Relaxed surfaces of TbZrSb2Ni2 (P-4m2)

Miller indices refer to the conventional cell with roughly a = 4.4 Å, c = 6.2 Å. A slab's termination, or an adsorbate's site, needn't be the most stable one. Unless it was free, the lattice is the bulk crystal's, which may come from another functional.

A (001) slab with O added as an adsorbate (Ni8OSb8Tb4Zr4), relaxed in RPBE with the first 16 atoms held:
25
Lattice="4.4599 4.4599 0 -4.4599 4.4599 0 0 0 26.3112" pbc="T T F"
Tb 0 0 6.439
Sb -2.23 2.23 6.427
Sb 2.23 2.23 6.427
Tb 0 4.46 6.439
Ni -2.23 4.46 8.134
Ni 2.23 4.46 8.134
Sb 0 0 9.596
Zr -2.23 2.23 9.596
Zr 2.23 2.23 9.596
Sb 0 4.46 9.596
Ni 0 2.23 11.06
Ni 0 6.69 11.06
Tb 0 0 12.751
Sb -2.23 2.23 12.751
Sb 2.23 2.23 12.751
Tb 0 4.46 12.751
Ni -2.231 4.426 14.407
Ni 2.229 4.493 14.407
Zr 2.219 6.69 15.851
Zr 2.169 2.23 15.96
Sb -0.006 4.468 16.001
Sb -0.006 8.912 16.001
Ni -0.091 2.23 17.211
Ni -0.003 6.69 17.192
O -2.059 6.69 17.798
